Relaxed structures from a DFT study of these cases:
- Br in place of one Ru atom in the top plane of the Ru(10-11) surface
- Br in place of one Ru atom 0.3 Å below the Ru(10-11) surface
- Br in place of one Ru atom 2.3 Å below the Ru(10-11) surface
- Br in place of one Ru atom 4.4 Å below the Ru(10-11) surface

They can include metastable forms, forms that only their symmetry keeps from distorting, and reference structures, such as a clean host or a free molecule. Many lattices were held, and may come from another functional. Learned potentials proposed many of the starting structures, and made any amorphous part.

A slab (1 Br and 59 Ru atoms), relaxed in rev-vdW-DF2 with the first 20 atoms held:
60
Lattice="8.3445 0 0 -2.6488 7.9129 0 0 0 24.1" pbc="T T F"
Ru 7.756 1.501 5.5
Ru 5.557 3.083 5.5
Ru 3.358 4.666 5.5
Ru 1.16 6.248 5.5
Ru -1.039 7.831 5.5
Ru 4.023 0.952 5.843
Ru 1.825 2.535 5.843
Ru -0.374 4.117 5.843
Ru 5.772 5.7 5.843
Ru 3.573 7.283 5.843
Ru 5.997 1.376 7.556
Ru 3.798 2.958 7.556
Ru 1.6 4.541 7.556
Ru -0.599 6.123 7.556
Ru 5.547 7.706 7.556
Ru 2.264 0.827 7.899
Ru 0.066 2.41 7.899
Ru 6.212 3.992 7.899
Ru 4.013 5.575 7.899
Ru 1.814 7.158 7.899
Ru 4.24 1.253 9.621
Ru 2.038 2.834 9.615
Ru -0.158 4.418 9.622
Ru 5.988 5.998 9.614
Ru 3.786 7.58 9.618
Ru 0.51 0.708 9.966
Ru 6.65 2.286 9.962
Ru 4.451 3.865 9.958
Ru 2.254 5.448 9.956
Ru 0.058 7.032 9.961
Ru 2.479 1.122 11.66
Ru 0.273 2.704 11.667
Ru 6.432 4.298 11.665
Ru 4.228 5.875 11.661
Ru 2.037 7.464 11.667
Ru 7.096 0.578 12.017
Ru 4.891 2.165 12.029
Ru 2.693 3.743 12.019
Ru 0.502 5.318 12.025
Ru -1.71 6.923 12.006
Ru 2.467 5.745 13.742
Ru 0.257 7.334 13.741
Ru 0.718 0.992 13.766
Ru 6.877 2.584 13.778
Ru 4.665 4.154 13.751
Ru 5.35 0.443 14.083
Ru 3.114 2.021 14.063
Ru 0.931 3.602 14.062
Ru -1.275 5.218 14.08
Ru 4.884 6.783 14.075
Ru 7.345 0.879 15.727
Ru 5.044 2.459 15.724
Ru 2.944 4.087 15.732
Ru 0.729 5.601 15.724
Ru -1.446 7.231 15.72
Ru 3.591 0.302 16.022
Ru 5.34 5.048 16.005
Ru 3.098 6.644 16
Ru -0.84 3.553 16.074
Br -0.239 1.901 17.875

A slab (1 Br and 59 Ru atoms), relaxed in rev-vdW-DF2 with the first 20 atoms held:
60
Lattice="8.3445 0 0 -2.6488 7.9129 0 0 0 24.1" pbc="T T F"
Ru 7.756 1.501 5.5
Ru 5.557 3.083 5.5
Ru 3.358 4.666 5.5
Ru 1.16 6.248 5.5
Ru -1.039 7.831 5.5
Ru 4.023 0.952 5.843
Ru 1.825 2.535 5.843
Ru -0.374 4.117 5.843
Ru 5.772 5.7 5.843
Ru 3.573 7.283 5.843
Ru 5.997 1.376 7.556
Ru 3.798 2.958 7.556
Ru 1.6 4.541 7.556
Ru -0.599 6.123 7.556
Ru 5.547 7.706 7.556
Ru 2.264 0.827 7.899
Ru 0.066 2.41 7.899
Ru 6.212 3.992 7.899
Ru 4.013 5.575 7.899
Ru 1.814 7.158 7.899
Ru 4.24 1.252 9.621
Ru 2.039 2.833 9.614
Ru -0.159 4.419 9.621
Ru 5.988 5.997 9.619
Ru 3.786 7.582 9.618
Ru 0.51 0.708 9.965
Ru 6.65 2.287 9.963
Ru 4.451 3.866 9.957
Ru 2.253 5.448 9.957
Ru 0.058 7.032 9.963
Ru 2.48 1.12 11.664
Ru 0.275 2.707 11.664
Ru 6.432 4.299 11.665
Ru 4.229 5.875 11.663
Ru 2.035 7.464 11.666
Ru 7.1 0.576 12.012
Ru 4.889 2.165 12.025
Ru 2.694 3.743 12.019
Ru 0.501 5.324 12.025
Ru -1.707 6.916 12.012
Ru 4.663 4.16 13.746
Ru 2.463 5.743 13.746
Ru 0.719 0.999 13.751
Ru 6.873 2.562 13.763
Ru 0.248 7.331 13.763
Ru 5.331 0.446 14.091
Ru 3.12 2.025 14.06
Ru 0.93 3.601 14.06
Ru -1.27 5.197 14.09
Ru 4.892 6.798 14.078
Ru 7.33 0.905 15.733
Ru 5.074 2.472 15.723
Ru 2.94 4.084 15.736
Ru 0.733 5.597 15.723
Ru -1.469 7.238 15.732
Ru 3.627 0.324 16.041
Ru -0.844 3.543 16.041
Ru 5.322 5.045 16.003
Ru 3.095 6.648 16.002
Br 0.68 0.943 17.619

A slab (1 Br and 59 Ru atoms), relaxed in rev-vdW-DF2 with the first 20 atoms held:
60
Lattice="8.3445 0 0 -2.6488 7.9129 0 0 0 24.1" pbc="T T F"
Ru 7.756 1.501 5.5
Ru 5.557 3.083 5.5
Ru 3.358 4.666 5.5
Ru 1.16 6.248 5.5
Ru -1.039 7.831 5.5
Ru 4.023 0.952 5.843
Ru 1.825 2.535 5.843
Ru -0.374 4.117 5.843
Ru 5.772 5.7 5.843
Ru 3.573 7.283 5.843
Ru 5.997 1.376 7.556
Ru 3.798 2.958 7.556
Ru 1.6 4.541 7.556
Ru -0.599 6.123 7.556
Ru 5.547 7.706 7.556
Ru 2.264 0.827 7.899
Ru 0.066 2.41 7.899
Ru 6.212 3.992 7.899
Ru 4.013 5.575 7.899
Ru 1.814 7.158 7.899
Ru 4.238 1.25 9.62
Ru 2.041 2.836 9.623
Ru -0.16 4.415 9.62
Ru 5.987 5.997 9.614
Ru 3.786 7.581 9.614
Ru 0.512 0.711 9.962
Ru 6.651 2.288 9.96
Ru 4.452 3.864 9.96
Ru 2.251 5.448 9.96
Ru 0.059 7.033 9.96
Ru 2.481 1.129 11.667
Ru 0.283 2.711 11.666
Ru 6.415 4.289 11.679
Ru 4.231 5.879 11.666
Ru 2.031 7.445 11.679
Ru 7.092 0.582 12.005
Ru 4.892 2.162 12.008
Ru 2.699 3.75 12.023
Ru 0.498 5.325 12.008
Ru -1.7 6.91 12.005
Ru 0.719 0.999 13.75
Ru 4.645 4.165 13.748
Ru 2.475 5.727 13.748
Ru 6.864 2.568 13.754
Ru 0.257 7.324 13.754
Ru 5.326 0.44 14.076
Ru 3.107 2.029 14.078
Ru 0.938 3.591 14.078
Ru -1.274 5.191 14.077
Ru 4.864 6.758 14.07
Ru 7.311 0.909 15.728
Ru 5.133 2.456 15.725
Ru 0.7 5.647 15.726
Ru -1.458 7.221 15.729
Ru 3.57 0.33 16.017
Ru 1.364 1.895 16.015
Ru -0.82 3.49 16.017
Ru 5.292 5.104 16.036
Ru 3.16 6.639 16.036
Br 3.383 4.703 17.647

A slab (1 Br and 59 Ru atoms), relaxed in rev-vdW-DF2 with the first 20 atoms held:
60
Lattice="8.3445 0 0 -2.6488 7.9129 0 0 0 24.1" pbc="T T F"
Ru 7.756 1.501 5.5
Ru 5.557 3.083 5.5
Ru 3.358 4.666 5.5
Ru 1.16 6.248 5.5
Ru -1.039 7.831 5.5
Ru 4.023 0.952 5.843
Ru 1.825 2.535 5.843
Ru -0.374 4.117 5.843
Ru 5.772 5.7 5.843
Ru 3.573 7.283 5.843
Ru 5.997 1.376 7.556
Ru 3.798 2.958 7.556
Ru 1.6 4.541 7.556
Ru -0.599 6.123 7.556
Ru 5.547 7.706 7.556
Ru 2.264 0.827 7.899
Ru 0.066 2.41 7.899
Ru 6.212 3.992 7.899
Ru 4.013 5.575 7.899
Ru 1.814 7.158 7.899
Ru 4.238 1.25 9.622
Ru 2.041 2.837 9.624
Ru -0.161 4.416 9.618
Ru 5.987 5.996 9.612
Ru 3.785 7.582 9.614
Ru 0.512 0.709 9.963
Ru 6.65 2.289 9.962
Ru 4.452 3.864 9.956
Ru 2.25 5.449 9.958
Ru 0.058 7.032 9.96
Ru 2.483 1.128 11.67
Ru 0.285 2.711 11.664
Ru 6.416 4.287 11.683
Ru 4.227 5.876 11.661
Ru 2.03 7.443 11.68
Ru 7.094 0.582 12.007
Ru 4.896 2.158 12.018
Ru 2.701 3.745 12.019
Ru 0.495 5.323 12.009
Ru -1.702 6.909 12.005
Ru 4.649 4.166 13.744
Ru 2.475 5.718 13.737
Ru 0.72 1.004 13.751
Ru 6.86 2.566 13.755
Ru 0.258 7.322 13.753
Ru 5.326 0.438 14.097
Ru 3.11 2.03 14.069
Ru 0.933 3.59 14.077
Ru -1.279 5.189 14.08
Ru 4.87 6.765 14.058
Ru 7.316 0.904 15.735
Ru 0.726 5.656 15.725
Ru -1.466 7.227 15.727
Ru 5.119 2.471 15.758
Ru 3.551 0.317 16.02
Ru 1.365 1.901 16.024
Ru -0.806 3.498 16.014
Ru 5.278 5.162 16.038
Ru 3.147 6.608 16.013
Br 3.701 3.788 17.489

A slab (1 Br and 59 Ru atoms), relaxed in rev-vdW-DF2 with the first 20 atoms held:
60
Lattice="8.3445 0 0 -2.6488 7.9129 0 0 0 24.1" pbc="T T F"
Ru 7.756 1.501 5.5
Ru 5.557 3.083 5.5
Ru 3.358 4.666 5.5
Ru 1.16 6.248 5.5
Ru -1.039 7.831 5.5
Ru 4.023 0.952 5.843
Ru 1.825 2.535 5.843
Ru -0.374 4.117 5.843
Ru 5.772 5.7 5.843
Ru 3.573 7.283 5.843
Ru 5.997 1.376 7.556
Ru 3.798 2.958 7.556
Ru 1.6 4.541 7.556
Ru -0.599 6.123 7.556
Ru 5.547 7.706 7.556
Ru 2.264 0.827 7.899
Ru 0.066 2.41 7.899
Ru 6.212 3.992 7.899
Ru 4.013 5.575 7.899
Ru 1.814 7.158 7.899
Ru 4.241 1.25 9.621
Ru 2.042 2.838 9.626
Ru -0.159 4.417 9.62
Ru 5.986 5.994 9.609
Ru 3.785 7.582 9.611
Ru 0.514 0.708 9.961
Ru 6.652 2.289 9.96
Ru 4.448 3.859 9.954
Ru 2.252 5.45 9.958
Ru 0.06 7.035 9.961
Ru 2.481 1.127 11.673
Ru 0.287 2.713 11.661
Ru 6.409 4.281 11.677
Ru 4.23 5.874 11.652
Ru 2.029 7.44 11.684
Ru 7.098 0.585 12.011
Ru 4.895 2.148 12.029
Ru 2.702 3.745 12.021
Ru 0.487 5.328 12.027
Ru -1.705 6.904 11.995
Ru 0.718 1.002 13.735
Ru 4.652 4.172 13.748
Ru 2.485 5.727 13.74
Ru 0.261 7.324 13.745
Ru 6.872 2.58 13.756
Ru 4.873 6.779 14.033
Ru 5.314 0.456 14.099
Ru 3.107 2.029 14.068
Ru 0.942 3.588 14.088
Ru -1.27 5.193 14.07
Ru 7.312 0.896 15.734
Ru 0.743 5.667 15.721
Ru -1.48 7.216 15.722
Ru 5.147 2.513 15.759
Ru 1.314 1.905 16.044
Ru -0.805 3.512 16.02
Ru 5.241 5.153 16.023
Ru 3.209 6.571 16.012
Ru 3.595 0.29 16.066
Br 3.35 2.341 17.622

A slab (1 Br and 59 Ru atoms), relaxed in rev-vdW-DF2 with the first 20 atoms held:
60
Lattice="8.3445 0 0 -2.6488 7.9129 0 0 0 24.1" pbc="T T F"
Ru 7.756 1.501 5.5
Ru 5.557 3.083 5.5
Ru 3.358 4.666 5.5
Ru 1.16 6.248 5.5
Ru -1.039 7.831 5.5
Ru 4.023 0.952 5.843
Ru 1.825 2.535 5.843
Ru -0.374 4.117 5.843
Ru 5.772 5.7 5.843
Ru 3.573 7.283 5.843
Ru 5.997 1.376 7.556
Ru 3.798 2.958 7.556
Ru 1.6 4.541 7.556
Ru -0.599 6.123 7.556
Ru 5.547 7.706 7.556
Ru 2.264 0.827 7.899
Ru 0.066 2.41 7.899
Ru 6.212 3.992 7.899
Ru 4.013 5.575 7.899
Ru 1.814 7.158 7.899
Ru 4.23 1.248 9.631
Ru 2.047 2.844 9.621
Ru -0.159 4.407 9.631
Ru 5.982 5.996 9.612
Ru 3.787 7.576 9.612
Ru 0.507 0.704 9.976
Ru 6.652 2.282 9.958
Ru 4.452 3.87 9.962
Ru 2.257 5.45 9.962
Ru 0.053 7.032 9.958
Ru 2.498 1.127 11.639
Ru 0.277 2.726 11.639
Ru 6.421 4.28 11.674
Ru 4.237 5.886 11.676
Ru 2.021 7.447 11.674
Ru 7.076 0.573 11.982
Ru 4.895 2.161 12.019
Ru 2.69 3.737 12.028
Ru 0.495 5.327 12.019
Ru -1.702 6.892 11.982
Ru 6.841 2.614 13.76
Ru 4.677 4.145 13.758
Ru 2.446 5.751 13.758
Ru 0.308 7.317 13.76
Ru 5.354 0.45 14.081
Ru 3.16 2.063 14.091
Ru 0.954 3.651 14.091
Ru -1.272 5.219 14.081
Ru 4.827 6.705 14.124
Br 0.612 0.849 14.186
Ru 5.129 2.493 15.768
Ru 2.907 4.039 15.78
Ru 0.736 5.655 15.768
Ru 7.169 0.918 15.904
Ru -1.404 7.089 15.904
Ru 3.588 0.342 16.041
Ru -0.814 3.511 16.041
Ru 5.317 5.052 16.064
Ru 3.104 6.645 16.064
Ru 1.432 1.989 16.174

A slab (1 Br and 59 Ru atoms), relaxed in rev-vdW-DF2 with the first 20 atoms held:
60
Lattice="8.3445 0 0 -2.6488 7.9129 0 0 0 24.1" pbc="T T F"
Ru 7.756 1.501 5.5
Ru 5.557 3.083 5.5
Ru 3.358 4.666 5.5
Ru 1.16 6.248 5.5
Ru -1.039 7.831 5.5
Ru 4.023 0.952 5.843
Ru 1.825 2.535 5.843
Ru -0.374 4.117 5.843
Ru 5.772 5.7 5.843
Ru 3.573 7.283 5.843
Ru 5.997 1.376 7.556
Ru 3.798 2.958 7.556
Ru 1.6 4.541 7.556
Ru -0.599 6.123 7.556
Ru 5.547 7.706 7.556
Ru 2.264 0.827 7.899
Ru 0.066 2.41 7.899
Ru 6.212 3.992 7.899
Ru 4.013 5.575 7.899
Ru 1.814 7.158 7.899
Ru 4.224 1.253 9.63
Ru 2.045 2.841 9.613
Ru -0.153 4.404 9.63
Ru 5.986 6.004 9.621
Ru 3.793 7.582 9.621
Ru 0.511 0.71 9.965
Ru 6.646 2.29 9.959
Ru 4.452 3.87 9.955
Ru 2.257 5.45 9.955
Ru 0.062 7.029 9.959
Ru 2.477 1.12 11.677
Ru 0.276 2.705 11.677
Ru 6.425 4.304 11.653
Ru 4.234 5.882 11.67
Ru 2.042 7.459 11.653
Ru 7.122 0.564 12.019
Ru 4.91 2.166 11.996
Ru 2.69 3.737 12.008
Ru 0.495 5.343 11.996
Ru -1.726 6.933 12.019
Ru 6.858 2.553 13.737
Ru 4.669 4.15 13.738
Ru 2.453 5.745 13.738
Ru 0.244 7.313 13.737
Ru 4.911 6.822 14.048
Ru 5.334 0.438 14.065
Ru 3.085 2.009 14.075
Ru 0.926 3.562 14.075
Ru -1.278 5.196 14.065
Ru 7.288 0.858 15.742
Ru 5.078 2.46 15.702
Ru 2.912 4.045 15.72
Ru 0.722 5.596 15.703
Ru -1.499 7.183 15.742
Ru 1.355 1.881 15.882
Ru 3.593 0.295 15.994
Ru -0.861 3.501 15.995
Ru 5.294 5.037 16.014
Ru 3.096 6.619 16.014
Br 0.389 0.541 17.88

A slab (1 Br and 59 Ru atoms), relaxed in rev-vdW-DF2 with the first 20 atoms held:
60
Lattice="8.3445 0 0 -2.6488 7.9129 0 0 0 24.1" pbc="T T F"
Ru 7.756 1.501 5.5
Ru 5.557 3.083 5.5
Ru 3.358 4.666 5.5
Ru 1.16 6.248 5.5
Ru -1.039 7.831 5.5
Ru 4.023 0.952 5.843
Ru 1.825 2.535 5.843
Ru -0.374 4.117 5.843
Ru 5.772 5.7 5.843
Ru 3.573 7.283 5.843
Ru 5.997 1.376 7.556
Ru 3.798 2.958 7.556
Ru 1.6 4.541 7.556
Ru -0.599 6.123 7.556
Ru 5.547 7.706 7.556
Ru 2.264 0.827 7.899
Ru 0.066 2.41 7.899
Ru 6.212 3.992 7.899
Ru 4.013 5.575 7.899
Ru 1.814 7.158 7.899
Ru 4.233 1.254 9.627
Ru 2.079 2.837 9.565
Ru -0.169 4.455 9.566
Ru 5.991 5.994 9.626
Ru 3.795 7.592 9.641
Ru 0.503 0.658 9.947
Ru 6.61 2.269 9.947
Ru 4.456 3.884 9.969
Ru 2.256 5.454 9.978
Ru 0.069 7.042 9.969
Br 0.385 2.85 11.635
Ru 2.537 1.085 11.698
Ru 6.367 4.334 11.7
Ru 4.241 5.873 11.681
Ru 2.022 7.471 11.681
Ru 7.069 0.551 12.034
Ru 4.918 2.167 12.039
Ru 2.757 3.762 12.044
Ru 0.491 5.394 12.045
Ru -1.707 6.936 12.038
Ru 0.714 0.963 13.846
Ru 6.826 2.569 13.848
Ru 4.678 4.165 13.806
Ru 2.462 5.743 13.788
Ru 0.263 7.343 13.805
Ru 5.316 0.44 14.107
Ru 3.101 2.03 14.108
Ru -1.262 5.171 14.108
Ru 4.872 6.766 14.105
Ru 0.948 3.641 14.211
Ru 7.311 0.885 15.78
Ru 5.128 2.49 15.77
Ru 2.942 4.08 15.804
Ru 0.731 5.669 15.804
Ru -1.47 7.24 15.768
Ru 3.574 0.342 16.077
Ru 1.38 1.912 16.095
Ru -0.828 3.5 16.096
Ru 5.332 5.084 16.077
Ru 3.119 6.656 16.073
